Relaxed surfaces of LaP (Fm-3m)

Miller indices refer to the conventional cell with roughly a = 6.1 Å. A slab's termination, or an adsorbate's site, needn't be the most stable one. Unless it was free, the lattice is the bulk crystal's, which may come from another functional.

A (100) slab (5 La and 5 P atoms), relaxed in r2SCAN:
10
Lattice="4.2931 0 0 0 4.2931 0 0 0 27.7826" pbc="T T F"
La 0 0 7.904
P 2.147 2.147 7.877
P 0 0 10.846
La 2.147 2.147 10.854
La 0 0 13.891
P 2.147 2.147 13.891
P 0 0 16.937
La 2.147 2.147 16.929
La 0 0 19.878
P 2.147 2.147 19.906
